Relaxed point defects in Li2ZnGeS4 (Pmn21)

Each is one defect in a periodic cell, named by the atoms that it adds and removes. Nearby atoms may have rearranged, and its site needn't be the most stable one. Unless it was free, the lattice is the bulk crystal's, which may come from another functional.

Zn in place of one S atom (Ge8Li16S31Zn9, charge -5, atomic moments summing to 0.6 μB), loosely relaxed in r2SCAN:
64
Lattice="7.4421 6.8484 -6.2523 7.4421 -6.8484 -6.2523 -7.4421 6.8484 -6.2523" pbc="T T T"
S 5.781 7.959 -16.392
Li 5.633 5.614 -15.712
S 3.805 2.299 -13.634
S 11.192 2.452 -13.397
S 3.741 9.099 -13.415
S 7.485 2.403 -13.282
S 1.82 5.7 -13.345
S 5.635 5.614 -13.234
Zn 3.62 4.367 -12.737
Li 13.057 1.124 -12.595
Li 1.934 1.197 -12.603
Ge 7.445 4.492 -12.557
Li 1.812 8.001 -12.55
Li 9.352 1.141 -12.522
Li 5.575 1.205 -12.523
Li 5.574 7.964 -12.534
Ge -0.059 4.624 -12.449
S 3.533 4.305 -10.367
S 7.42 4.552 -10.329
S 3.644 -2.452 -10.173
S 7.395 -2.324 -10.228
S 11.041 -2.198 -10.244
S 9.211 1.262 -10.176
S 5.64 8.145 -10.155
S -0.022 11.073 -10.183
S 1.834 1.206 -10.056
S 5.503 1.284 -10.14
S -1.06 7.12 -10.085
S 2.201 7.929 -10.073
Zn -0.388 4.918 -9.964
Li 5.442 5.705 -9.694
Li 5.501 -1.081 -9.594
Li 9.209 -1.012 -9.456
Ge 11.26 2.265 -9.507
Li 1.696 -1.2 -9.426
Ge 3.655 2.3 -9.395
Zn 0.166 8.943 -9.408
Ge 3.856 9.196 -9.367
Zn 7.408 2.418 -9.321
Zn -0.01 2.695 -9.321
Li 2.815 5.954 -8.863
Li -2.915 6.338 -8.759
S 4.883 5.986 -7.47
S 5.601 -1.085 -7.253
S 3.73 2.359 -7.151
S 7.477 -4.363 -7.104
S -5.3 5.759 -7.149
S 1.766 -1.177 -6.999
S 7.435 2.539 -7.048
S -0.015 2.391 -6.93
S 1.589 5.662 -6.922
S -1.881 5.619 -6.736
Zn 3.818 -2.219 -6.354
Li 1.868 1.163 -6.266
Zn -3.788 4.34 -6.259
Zn 3.617 4.571 -6.282
Ge 7.342 4.801 -6.311
Ge -0.087 4.463 -6.187
Li 5.701 1.09 -6.114
S 3.928 -2.333 -4.035
S 1.926 1.208 -3.927
Ge 3.977 2.395 -3.54
Li 1.903 -1.139 -3.279
Zn 0.147 2.376 -3.118

Zn in place of one Ge atom (Ge7Li16S32Zn9, charge -2), relaxed in r2SCAN:
64
Lattice="7.4421 6.8484 -6.2523 7.4421 -6.8484 -6.2523 -7.4421 6.8484 -6.2523" pbc="T T T"
S 7.44 4.555 -16.552
S 5.502 8.038 -16.395
Li 5.549 5.71 -15.66
S 3.723 2.321 -13.447
S 11.156 2.32 -13.446
S 3.706 9.148 -13.436
S 7.439 2.463 -13.318
S 1.799 5.646 -13.202
S 5.636 5.648 -13.23
Li 1.857 1.139 -12.556
Li 13.022 1.139 -12.555
Li 5.565 1.091 -12.544
Li 9.307 1.094 -12.545
Zn 3.717 4.439 -12.545
Ge 7.44 4.53 -12.533
Li 1.84 7.996 -12.539
Li 5.646 8.038 -12.55
S -0.001 4.517 -10.292
S 7.441 4.557 -10.304
S 3.706 -2.466 -10.213
S 11.176 -2.465 -10.213
S 7.441 -2.243 -10.23
S 3.727 4.372 -10.207
S 1.938 1.19 -10.143
S 5.531 1.194 -10.096
S 9.35 1.194 -10.097
S -1.912 8.056 -10.124
S 1.909 8.056 -10.125
S 5.522 8.054 -10.094
Li 5.59 -1.191 -9.4
Li 9.292 -1.191 -9.399
Li 1.891 -1.139 -9.408
Ge 3.722 2.303 -9.403
Ge 11.159 2.301 -9.403
Zn 7.441 2.405 -9.425
Li -1.891 5.693 -9.354
Li 1.886 5.697 -9.353
Li 5.546 5.713 -9.394
Ge 3.719 9.172 -9.421
Zn -0.002 9.255 -9.414
Zn -0.001 2.374 -9.321
S 3.733 2.301 -7.183
S 7.44 -4.405 -7.057
S -0.001 2.39 -7.088
S 7.44 2.461 -7.074
S 1.802 -1.2 -6.977
S 5.639 -1.2 -6.952
S -5.651 5.635 -6.977
S 5.647 5.637 -6.977
S -1.897 5.732 -7.03
S 1.893 5.734 -7.029
Zn 3.723 -2.409 -6.293
Ge 7.439 -2.344 -6.251
Li 5.598 1.149 -6.286
Li 1.794 1.19 -6.297
Zn -3.632 4.49 -6.34
Zn 3.628 4.491 -6.339
Ge 7.44 4.535 -6.28
Zn -0.002 4.564 -6.299
S 3.712 -2.478 -3.955
S 1.916 1.207 -3.842
Ge 3.721 2.323 -3.17
Zn -0.003 2.533 -3.177
Li 1.894 -1.135 -3.143

Zn in place of one Ge atom (Ge7Li16S32Zn9, charge -1, atomic moments summing to 0.7 μB), relaxed in r2SCAN:
64
Lattice="7.4421 6.8484 -6.2523 7.4421 -6.8484 -6.2523 -7.4421 6.8484 -6.2523" pbc="T T T"
S 7.44 4.551 -16.553
S 5.503 8.035 -16.398
Li 5.539 5.707 -15.664
S 3.72 2.313 -13.448
S 11.159 2.312 -13.448
S 3.757 9.155 -13.436
S 7.44 2.451 -13.313
S 5.631 5.635 -13.239
S 1.8 5.651 -13.202
Li 1.854 1.139 -12.558
Li 13.026 1.138 -12.558
Li 5.575 1.111 -12.533
Li 9.303 1.111 -12.532
Zn 3.712 4.434 -12.542
Ge 7.439 4.523 -12.544
Li 1.863 8 -12.54
Li 5.663 7.983 -12.529
S 7.44 -2.28 -10.261
S -0.002 4.525 -10.292
S 7.441 4.558 -10.316
S 3.749 -2.457 -10.21
S 11.133 -2.457 -10.21
S 3.72 4.382 -10.203
S 1.936 1.187 -10.146
S 5.531 1.209 -10.09
S 9.351 1.209 -10.089
S -1.918 8.07 -10.129
S 1.915 8.071 -10.128
S 5.536 8.051 -10.092
Li 1.901 -1.141 -9.412
Li 5.608 -1.142 -9.369
Li 9.274 -1.143 -9.368
Ge 3.714 2.314 -9.41
Ge 11.168 2.314 -9.409
Zn -0.002 2.368 -9.391
Zn 7.441 2.422 -9.418
Li -1.884 5.71 -9.371
Li 1.88 5.71 -9.371
Li 5.553 5.707 -9.4
Ge 3.727 9.172 -9.42
Zn -0.002 9.257 -9.406
S 3.682 2.307 -7.184
S -0.001 2.41 -7.133
S 7.441 2.454 -7.066
S 7.44 -4.397 -7.046
S 1.806 -1.214 -6.987
S 5.636 -1.197 -6.95
S -5.643 5.629 -6.977
S 5.638 5.629 -6.976
S -1.879 5.728 -7.022
S 1.874 5.727 -7.022
Zn 3.725 -2.415 -6.29
Ge 7.439 -2.331 -6.251
Li 1.777 1.134 -6.277
Li 5.576 1.152 -6.288
Zn -3.644 4.483 -6.325
Zn -0.004 4.539 -6.305
Zn 3.639 4.483 -6.325
Ge 7.44 4.523 -6.275
S 3.718 -2.467 -3.951
S 1.904 1.203 -3.84
Ge 3.713 2.324 -3.168
Li 1.887 -1.141 -3.148
Zn -0.001 2.497 -3.148

Ge in place of one S atom (Ge9Li16S31Zn8, charge -2), loosely relaxed in r2SCAN:
64
Lattice="7.4421 6.8484 -6.2523 7.4421 -6.8484 -6.2523 -7.4421 6.8484 -6.2523" pbc="T T T"
S 7.442 4.542 -16.528
S 5.535 8.076 -16.347
Li 5.513 5.697 -15.699
Ge 3.73 9.178 -15.626
S 3.765 2.232 -13.418
S 11.181 2.355 -13.424
S 3.696 9.13 -13.403
S 7.477 2.49 -13.302
S 1.797 5.576 -13.272
S 5.598 5.666 -13.258
Zn 3.72 4.381 -12.593
Li 1.819 7.939 -12.627
Li 1.859 1.119 -12.522
Li 5.679 1.052 -12.542
Li 13.013 1.105 -12.523
Ge 7.418 4.57 -12.544
Li 5.568 7.991 -12.494
Ge 0.008 11.379 -12.509
Li 9.31 1.365 -12.401
S 7.38 -2.36 -10.293
S 3.793 4.336 -10.264
S 0.069 4.553 -10.287
S 7.449 4.574 -10.304
S 3.711 -2.449 -10.157
S 1.928 8.125 -10.221
S 1.915 1.198 -10.104
S 5.545 1.184 -10.104
S 9.361 1.219 -10.057
S -1.882 8.012 -10.089
S 5.498 8.018 -10.073
Li 1.966 5.741 -9.688
Li 9.282 -1.221 -9.513
Li 5.593 -1.168 -9.397
Li 1.872 -1.133 -9.374
Ge 3.729 2.295 -9.393
Zn 7.428 2.429 -9.412
Zn 0.019 9.237 -9.392
Ge 3.712 9.174 -9.397
Zn 0.022 2.438 -9.307
Li -1.807 5.678 -9.311
Li 5.548 5.679 -9.345
S 3.732 2.302 -7.184
Ge 1.792 5.973 -7.206
S 7.441 -4.473 -7.067
S 7.431 2.461 -7.065
S 5.646 -1.185 -6.983
S 1.795 -1.143 -6.958
S -0.081 2.423 -7.015
S -5.63 5.624 -6.965
S -1.927 5.602 -6.937
S 5.679 5.626 -6.949
Ge 0.095 4.641 -6.363
Zn 3.538 4.576 -6.401
Zn 3.722 -2.352 -6.299
Ge 7.423 -2.384 -6.271
Li 1.812 1.227 -6.28
Li 5.589 1.15 -6.264
Zn -3.734 4.415 -6.245
S 3.719 4.318 -3.979
S 3.76 -2.451 -3.94
S 1.933 1.164 -3.838
Zn -0.002 2.407 -3.153
Li 1.908 -1.159 -3.136
Ge 3.743 2.288 -3.146

Ge in place of one S atom (Ge9Li16S31Zn8, charge -1, atomic moments summing to 0.5 μB), relaxed in r2SCAN:
64
Lattice="7.4421 6.8484 -6.2523 7.4421 -6.8484 -6.2523 -7.4421 6.8484 -6.2523" pbc="T T T"
S 7.449 4.554 -16.549
S 5.523 8.047 -16.363
Li 5.533 5.688 -15.684
S 3.744 2.257 -13.419
S 11.203 2.353 -13.435
S 3.695 9.124 -13.427
S 7.422 2.514 -13.329
S 1.81 5.606 -13.219
S 5.601 5.676 -13.241
Li 5.637 1.067 -12.553
Li 1.821 7.971 -12.6
Li 1.853 1.126 -12.527
Li 13.033 1.104 -12.533
Li 9.286 1.463 -12.457
Zn 3.737 4.389 -12.548
Ge 7.411 4.576 -12.538
Li 5.573 8.001 -12.504
S 7.404 -2.324 -10.289
S 0.009 4.526 -10.297
S 7.444 4.562 -10.308
S 3.718 -2.447 -10.178
S 3.762 4.35 -10.207
S 1.925 8.126 -10.19
S 1.913 1.191 -10.11
S 5.537 1.182 -10.116
S 9.353 1.193 -10.094
S -1.894 8.019 -10.086
S 5.512 8.032 -10.084
Li 1.921 5.772 -9.711
Li 5.581 -1.158 -9.395
Li 9.307 -1.214 -9.435
Li 1.876 -1.141 -9.383
Ge 3.726 2.282 -9.395
Ge 11.164 2.305 -9.396
Zn 7.429 2.417 -9.42
Li 5.561 5.69 -9.356
Ge 3.725 9.183 -9.407
Zn 0.003 9.261 -9.418
Zn 0.001 2.396 -9.347
Li -1.865 5.682 -9.341
S 3.742 2.25 -7.183
S 7.444 -4.422 -7.063
S 7.44 2.46 -7.077
Ge 1.877 5.931 -7.061
S 1.792 -1.163 -6.964
S 5.663 -1.192 -6.966
S -0.062 2.428 -7.044
S -5.617 5.635 -6.973
S -1.899 5.598 -6.957
S 5.685 5.619 -6.96
Zn 3.637 4.465 -6.367
Zn 3.724 -2.366 -6.292
Ge 7.44 -2.358 -6.27
Li 5.617 1.147 -6.253
Li 1.811 1.199 -6.274
Zn -3.731 4.412 -6.27
Ge 7.468 4.531 -6.275
Ge 0.052 4.586 -6.322
S 3.726 4.332 -3.959
S 3.73 -2.474 -3.944
S 1.921 1.175 -3.836
Zn 0.004 2.419 -3.168
Li 1.894 -1.158 -3.139
Ge 3.734 2.291 -3.145

Ge in place of one Li atom (Ge9Li15S32Zn8, charge +3), loosely relaxed in r2SCAN:
64
Lattice="7.4421 6.8484 -6.2523 7.4421 -6.8484 -6.2523 -7.4421 6.8484 -6.2523" pbc="T T T"
S 7.397 4.606 -16.527
S 5.482 8.035 -16.335
Li 5.487 5.702 -15.641
S 3.693 2.196 -13.369
S 11.178 2.31 -13.45
S 3.673 9.219 -13.438
S 7.396 2.478 -13.341
S 1.842 5.592 -13.251
S 5.609 5.627 -13.255
Ge 7.437 4.544 -12.555
Li 5.547 7.996 -12.568
Li 5.71 1.067 -12.464
Li 12.926 1.09 -12.464
Ge 1.848 1.215 -12.528
Li 9.271 1.179 -12.538
Zn 3.753 4.492 -12.478
Ge 0.059 4.575 -12.453
Li 1.845 8.006 -12.526
S 7.444 -2.338 -10.306
S 1.908 1.236 -10.26
S 0.066 4.56 -10.261
S 7.435 4.595 -10.334
S 11.128 -2.526 -10.191
S 3.724 -2.434 -10.188
S 3.729 4.407 -10.174
S 5.585 1.183 -10.085
S 9.34 1.21 -10.1
S -1.908 8.032 -10.108
S 5.488 8.034 -10.131
S 1.897 8.072 -10.116
Zn 7.488 2.48 -9.453
Li 1.875 -1.193 -9.414
Li 5.591 -1.18 -9.392
Li 9.301 -1.142 -9.441
Ge 11.126 2.34 -9.411
Ge 3.854 2.363 -9.43
Zn -0.194 2.475 -9.365
Li -1.868 5.69 -9.419
Li 5.581 5.73 -9.406
Ge 3.703 9.177 -9.417
Zn 0.015 9.289 -9.42
Li 1.911 5.769 -9.335
S 3.697 2.233 -7.238
S 0.012 2.43 -7.073
S 7.515 2.608 -7.094
S 7.484 -4.509 -7.027
S 5.693 -1.296 -6.98
S 1.802 -1.203 -7.021
S -1.74 5.653 -7.005
S 5.555 5.67 -6.979
S 1.826 5.645 -6.941
S -5.655 5.883 -6.926
Zn 3.686 -2.427 -6.281
Li 1.821 1.083 -6.286
Li 5.668 1.145 -6.34
Zn 3.672 4.376 -6.306
Ge 0.039 4.507 -6.282
Zn -3.519 4.418 -6.221
Ge 7.305 4.597 -6.208
S 3.74 -2.449 -3.951
S 1.89 1.12 -3.845
Ge 3.697 2.242 -3.28
Zn -0.034 2.346 -3.337
Li 1.899 -1.187 -3.196

Ge in place of one Li atom (Ge9Li15S32Zn8, charge +1), relaxed in r2SCAN:
64
Lattice="7.4421 6.8484 -6.2523 7.4421 -6.8484 -6.2523 -7.4421 6.8484 -6.2523" pbc="T T T"
S 7.471 4.542 -16.584
S 5.555 8.033 -16.388
Li 5.59 5.695 -15.674
S 11.155 2.299 -13.433
S 3.754 2.395 -13.38
S 3.784 9.014 -13.446
S 7.421 2.455 -13.335
S 1.786 5.705 -13.234
S 5.643 5.652 -13.246
Ge 1.745 1.117 -12.731
Li 5.628 1.104 -12.515
Li 13.005 1.116 -12.536
Li 9.271 1.169 -12.53
Ge 7.43 4.516 -12.537
Zn 3.705 4.573 -12.472
Li 1.838 8.024 -12.53
Li 5.681 7.965 -12.525
S 7.455 -2.266 -10.322
S 7.428 4.526 -10.318
S 0.004 4.622 -10.278
S 3.744 -2.472 -10.198
S 11.164 -2.459 -10.196
S 1.92 1.279 -10.187
S 3.73 4.44 -10.156
S 5.523 1.209 -10.114
S 9.369 1.195 -10.118
S -1.932 8.06 -10.053
S 1.923 8.055 -10.115
S 5.533 8.052 -10.1
Li 1.898 -1.143 -9.42
Li 5.564 -1.134 -9.393
Li 9.329 -1.126 -9.406
Ge 11.182 2.281 -9.414
Ge 3.763 2.363 -9.412
Zn 7.462 2.395 -9.406
Zn -0.06 2.47 -9.428
Li -1.904 5.711 -9.372
Li 1.888 5.749 -9.366
Li 5.601 5.72 -9.387
Ge 3.718 9.163 -9.399
Zn 0.026 9.273 -9.414
S 3.662 2.309 -7.196
S 7.307 -4.203 -7.082
S 7.361 2.34 -7.066
S 0.038 2.476 -7.088
S -5.568 5.255 -7.144
S 1.789 -1.193 -6.975
S 5.564 -1.111 -6.961
S -1.811 5.615 -6.971
S 5.692 5.614 -6.98
S 1.827 5.679 -6.967
Zn 3.701 -2.419 -6.292
Zn -3.625 4.272 -6.267
Ge 7.448 4.403 -6.296
Ge 0.027 4.548 -6.295
Zn 3.733 4.451 -6.308
Ge 7.39 -2.145 -6.236
Li 1.823 1.131 -6.196
Li 5.499 1.166 -6.224
S 3.769 -2.5 -3.957
S 1.887 1.193 -3.709
Li 1.903 -1.233 -3.264
Ge 3.719 2.339 -3.155
Zn -0.053 2.468 -3.203

Ge in place of one Li atom (Ge9Li15S32Zn8, charge +2, atomic moments summing to 0.7 μB), relaxed in r2SCAN:
64
Lattice="7.4421 6.8484 -6.2523 7.4421 -6.8484 -6.2523 -7.4421 6.8484 -6.2523" pbc="T T T"
S 7.431 4.568 -16.558
S 5.519 8.036 -16.357
Li 5.54 5.7 -15.656
S 3.749 2.302 -13.386
S 11.17 2.307 -13.443
S 3.71 9.137 -13.444
S 7.419 2.472 -13.333
S 1.814 5.641 -13.246
S 5.623 5.646 -13.248
Ge 1.816 1.167 -12.604
Li 5.679 1.087 -12.49
Li 12.966 1.098 -12.499
Li 9.277 1.169 -12.541
Zn 3.731 4.524 -12.482
Ge 7.434 4.537 -12.544
Ge 0.005 4.627 -12.476
Li 1.841 8.001 -12.523
Li 5.596 7.991 -12.548
S 7.447 -2.301 -10.314
S 0.031 4.578 -10.274
S 7.43 4.559 -10.324
S 3.728 -2.451 -10.19
S 11.146 -2.483 -10.196
S 1.917 1.251 -10.193
S 3.724 4.419 -10.169
S 5.548 1.194 -10.099
S 9.357 1.204 -10.117
S 5.513 8.043 -10.118
S -1.914 8.05 -10.091
S 1.913 8.061 -10.111
Li 1.881 -1.173 -9.407
Li 5.574 -1.158 -9.397
Li 9.312 -1.131 -9.426
Ge 11.153 2.316 -9.416
Ge 3.804 2.362 -9.415
Zn 7.473 2.433 -9.437
Zn -0.112 2.458 -9.393
Li -1.884 5.703 -9.402
Li 5.583 5.723 -9.401
Li 1.895 5.752 -9.358
Ge 3.715 9.171 -9.41
Zn 0.023 9.277 -9.413
S 3.686 2.27 -7.21
S 7.39 -4.356 -7.066
S 0.019 2.452 -7.077
S 7.444 2.466 -7.085
S 1.796 -1.193 -6.992
S 5.634 -1.208 -6.976
S -5.61 5.554 -7.022
S -1.781 5.64 -6.991
S 5.621 5.64 -6.983
S 1.818 5.657 -6.959
Zn 3.693 -2.421 -6.286
Li 5.594 1.147 -6.289
Zn 3.699 4.416 -6.307
Ge 0.024 4.527 -6.287
Ge 7.374 4.498 -6.255
Li 1.822 1.112 -6.237
Zn -3.592 4.369 -6.248
S 3.746 -2.469 -3.953
S 1.897 1.166 -3.778
Zn -0.037 2.406 -3.264
Li 1.895 -1.199 -3.226
Ge 3.718 2.301 -3.214

Ge in place of one Zn atom (Ge9Li16S32Zn7, charge +2), loosely relaxed in r2SCAN:
64
Lattice="7.4421 6.8484 -6.2523 7.4421 -6.8484 -6.2523 -7.4421 6.8484 -6.2523" pbc="T T T"
S 7.444 4.536 -16.582
S 5.643 8.118 -16.332
Li 5.591 5.63 -15.646
S 3.707 2.28 -13.44
S 11.183 2.279 -13.44
S 3.753 9.161 -13.412
S 7.446 2.448 -13.335
S 1.801 5.639 -13.183
S 5.644 5.631 -13.247
Li 1.829 1.119 -12.588
Li 13.062 1.118 -12.596
Zn 3.748 4.409 -12.573
Li 5.598 1.178 -12.539
Li 9.293 1.177 -12.538
Ge 7.446 4.508 -12.541
Li 5.58 7.927 -12.528
Li 1.835 8.015 -12.533
S 7.443 -2.316 -10.339
S 0.002 4.488 -10.26
S 7.443 4.53 -10.32
S 3.731 -2.456 -10.177
S 11.154 -2.457 -10.177
S 3.705 4.406 -10.212
S 5.463 1.187 -10.106
S 9.427 1.189 -10.104
S 1.804 1.274 -10.077
S 5.529 8.046 -10.129
S -1.913 8.056 -10.124
S 1.919 8.056 -10.122
Li 1.852 -1.21 -9.395
Li 5.565 -1.162 -9.376
Li 9.321 -1.16 -9.376
Ge -0.001 2.446 -9.398
Ge 3.765 2.394 -9.357
Zn 7.443 2.406 -9.435
Ge 11.128 2.395 -9.356
Li 5.578 5.709 -9.407
Li -1.923 5.761 -9.381
Li 1.925 5.759 -9.383
Ge 3.723 9.16 -9.413
Zn 0.002 9.258 -9.423
S 3.693 2.313 -7.161
S 0.003 2.484 -7.153
S 7.447 -4.411 -7.097
S 7.445 2.451 -7.104
S 1.805 -1.216 -6.995
S -5.633 5.639 -6.98
S 5.635 5.638 -6.98
S -1.821 5.671 -6.986
S 1.823 5.671 -6.987
S 5.645 -1.211 -6.93
Ge 7.446 -2.353 -6.359
Zn 3.698 -2.442 -6.319
Li 1.867 1.079 -6.274
Li 5.613 1.166 -6.282
Ge 7.443 4.514 -6.297
Ge 0.001 4.645 -6.29
Zn -3.734 4.45 -6.25
Zn 3.735 4.449 -6.25
S 3.74 -2.442 -3.959
S 1.919 1.197 -3.875
Li 1.865 -1.141 -3.154
Ge 3.724 2.31 -3.16
Zn 0.003 2.378 -3.209

Ge in place of one Zn atom (Ge9Li16S32Zn7, charge +1, atomic moments summing to 0.7 μB), relaxed in r2SCAN:
64
Lattice="7.4421 6.8484 -6.2523 7.4421 -6.8484 -6.2523 -7.4421 6.8484 -6.2523" pbc="T T T"
S 7.444 4.566 -16.565
S 5.398 8.023 -16.404
Li 5.551 5.65 -15.652
S 3.731 2.301 -13.444
S 11.158 2.301 -13.444
S 3.72 9.151 -13.434
S 7.445 2.475 -13.335
S 1.804 5.641 -13.188
S 5.64 5.655 -13.245
Li 1.867 1.129 -12.599
Li 13.022 1.129 -12.599
Li 5.614 1.169 -12.531
Li 9.276 1.17 -12.53
Zn 3.746 4.425 -12.546
Ge 7.444 4.537 -12.54
Li 1.83 8.01 -12.523
Li 5.584 7.972 -12.533
S 7.444 -2.302 -10.304
S 0.002 4.5 -10.273
S 7.444 4.574 -10.319
S 3.741 -2.463 -10.197
S 11.147 -2.463 -10.196
S 2.048 1.173 -10.152
S 3.736 4.387 -10.198
S 5.584 1.196 -10.102
S 9.305 1.196 -10.102
S -1.907 8.052 -10.11
S 1.912 8.05 -10.11
S 5.529 8.055 -10.115
Ge 0.002 2.311 -9.463
Li 1.895 -1.198 -9.399
Li 5.57 -1.146 -9.376
Li 9.318 -1.146 -9.375
Ge 3.824 2.337 -9.393
Ge 11.064 2.338 -9.393
Zn 7.445 2.452 -9.412
Li -1.915 5.72 -9.382
Li 1.918 5.72 -9.381
Li 5.572 5.719 -9.409
Ge 3.718 9.164 -9.415
Zn 0.003 9.276 -9.422
S 3.727 2.302 -7.182
S 7.445 -4.408 -7.062
S 0.002 2.499 -7.107
S 7.444 2.475 -7.075
S 1.805 -1.192 -6.992
S -5.634 5.646 -6.988
S 5.637 5.646 -6.988
S -1.815 5.666 -6.972
S 1.819 5.666 -6.971
S 5.643 -1.208 -6.936
Zn 3.7 -2.422 -6.294
Ge 7.445 -2.339 -6.308
Li 1.863 1.124 -6.281
Li 5.616 1.162 -6.27
Zn -3.734 4.437 -6.28
Zn 3.737 4.437 -6.28
Ge 7.444 4.538 -6.283
Ge 0.002 4.606 -6.268
S 3.71 -2.462 -3.947
S 1.916 1.206 -3.863
Li 1.875 -1.129 -3.157
Ge 3.727 2.316 -3.163
Zn 0.001 2.4 -3.175

Zn in place of one Li atom (Ge22Li43S88Zn23, charge +1), relaxed in r2SCAN:
176
Lattice="-7.4421 -13.6967 0 7.4421 -6.8484 12.5046 -14.8842 0 6.2523" pbc="T T T"
S -7.42 -9.155 2.218
S -0.007 -2.265 2.221
S -5.532 -12.479 2.341
S -3.715 -9.31 2.304
S -3.725 -2.47 2.309
S -9.37 -12.501 2.408
S -5.525 -5.652 2.4
S -1.911 -5.638 2.392
Li -5.555 -14.85 3.115
Ge -11.176 -11.38 3.115
Ge -3.679 -11.369 3.09
Zn -7.497 -11.277 3.116
Li -9.323 -7.993 3.107
Li -5.547 -7.98 3.123
Li -1.87 -7.977 3.106
Ge -3.722 -4.535 3.109
Zn -7.44 -4.438 3.096
Zn -0.005 -4.427 3.088
Li -5.563 -1.152 3.105
Li -1.908 -1.144 3.125
S -11.168 -11.395 5.336
S -3.745 -11.42 5.305
S -3.719 -4.556 5.332
S -11.172 -4.507 5.334
S -18.603 -11.439 5.356
S -14.887 -11.224 5.427
S -7.442 -11.241 5.437
S -7.445 -4.387 5.438
S -0.003 -4.372 5.428
S -14.843 -4.306 5.429
S -13.068 -14.902 5.53
S -9.255 -14.895 5.537
S -5.637 -14.891 5.527
S -16.686 -8.054 5.52
S -9.245 -8.053 5.526
S -5.632 -8.059 5.534
S -1.812 -8.06 5.526
S -13.077 -8.037 5.529
S -9.224 -1.194 5.52
S -13.073 -1.094 5.556
Zn -3.722 -16.108 6.217
Ge -7.446 -16.006 6.234
Li -16.671 -12.579 6.238
Li -13.047 -12.555 6.229
Li -9.287 -12.553 6.239
Li -1.842 -12.554 6.229
Zn -20.481 -12.505 6.238
Zn -11.163 -9.256 6.22
Zn -3.718 -9.273 6.218
Zn -18.579 -9.245 6.225
Ge -14.874 -9.162 6.234
Ge -7.442 -9.167 6.235
Ge 0 -9.167 6.231
Li -16.686 -5.681 6.214
Li -13.039 -5.684 6.233
Li -9.294 -5.697 6.223
Li -5.603 -5.708 6.231
Li -1.834 -5.708 6.229
Li 1.831 -5.702 6.224
Zn -11.108 -2.388 6.242
Zn -3.716 -2.422 6.229
Ge -7.425 -2.322 6.234
Li -5.616 -12.564 6.251
Ge -14.917 -2.258 6.259
S -14.883 -15.996 8.457
S -7.442 -15.992 8.458
S -7.443 -9.152 8.456
S -0.003 -9.154 8.454
S -14.885 -9.147 8.456
S -11.164 -16.171 8.569
S -3.72 -16.166 8.56
S -16.783 -12.504 8.645
S -11.166 -9.318 8.56
S -3.718 -9.335 8.555
S -9.361 -5.644 8.648
S -11.164 -2.454 8.569
S -12.964 -12.502 8.652
S -9.351 -12.496 8.659
S -5.528 -12.505 8.661
S -1.909 -12.507 8.654
S -5.529 -5.655 8.656
S -1.914 -5.654 8.656
S 1.909 -5.651 8.652
S -12.974 -5.633 8.653
Li -1.88 -14.849 9.342
Zn -14.856 -11.281 9.348
Zn 0.005 -11.289 9.341
Li -5.554 -8.003 9.348
Zn -7.441 -4.441 9.335
Zn -0.007 -4.434 9.342
Ge -3.733 -18.231 9.354
Li -16.758 -14.851 9.369
Li -12.998 -14.846 9.363
Li -9.328 -14.843 9.358
Li -5.559 -14.846 9.357
Ge -11.158 -11.384 9.358
Ge -3.716 -11.398 9.36
Zn -7.437 -11.287 9.352
Li -13 -7.987 9.354
Li -9.327 -7.995 9.352
Li -1.886 -8.001 9.352
Li 1.877 -8 9.351
Ge -11.162 -4.53 9.359
Ge -3.721 -4.542 9.359
S -3.719 -18.25 11.58
S -11.166 -11.404 11.583
S -3.713 -11.415 11.585
S 3.734 -11.406 11.588
S -3.719 -4.563 11.586
S -11.167 -4.546 11.582
S -7.439 -18.078 11.686
S 0.009 -18.137 11.699
S -14.891 -11.234 11.685
S -7.442 -11.232 11.694
S 0.006 -11.242 11.685
S -7.444 -4.388 11.684
S -16.686 -14.9 11.788
S -13.073 -14.904 11.795
S -9.249 -14.902 11.788
S -5.629 -14.896 11.783
S -1.787 -14.95 11.773
S 1.819 -14.937 11.771
S -13.081 -8.051 11.779
S -9.252 -8.052 11.778
S -5.635 -8.055 11.774
S -1.809 -8.059 11.78
S 1.802 -8.057 11.777
S 5.609 -8.029 11.778
Li -5.606 -19.407 12.475
Li -1.884 -19.419 12.505
Zn -11.159 -16.122 12.456
Zn -3.738 -16.124 12.48
Ge -14.882 -16.021 12.482
Ge -7.437 -16.013 12.481
Ge 0.019 -16.021 12.508
Li -13.049 -12.552 12.483
Li -9.281 -12.552 12.487
Li -1.829 -12.571 12.481
Li 1.847 -12.56 12.476
Li -5.604 -12.55 12.491
Zn -11.166 -9.267 12.464
Zn -3.724 -9.272 12.455
Zn 3.696 -9.274 12.477
Ge -7.444 -9.161 12.479
Ge -0.003 -9.175 12.479
Li -9.286 -5.708 12.472
Li -5.607 -5.715 12.463
Li -1.832 -5.713 12.475
S -14.882 -16.012 14.713
S -7.441 -15.992 14.707
S 0.004 -9.155 14.703
S -7.449 -9.129 14.706
S -11.166 -16.189 14.824
S -3.716 -16.165 14.818
S -11.171 -9.324 14.809
S -3.723 -9.315 14.804
S -9.353 -19.362 14.92
S -5.531 -19.348 14.904
S -12.965 -12.506 14.911
S -9.349 -12.494 14.918
S -5.53 -12.49 14.921
S -1.914 -12.499 14.915
S -9.369 -5.658 14.903
S -5.535 -5.676 14.91
Zn -14.898 -18.158 15.539
Ge -11.17 -18.262 15.58
Zn -7.432 -18.122 15.588
Li -13.004 -14.849 15.591
Li -9.324 -14.843 15.597
Li -5.558 -14.839 15.606
Ge -11.163 -11.384 15.614
Ge -3.718 -11.376 15.61
Zn -7.443 -11.265 15.579
Li -9.343 -8.003 15.598
Li -5.556 -8.012 15.597
Li -1.877 -8.019 15.6
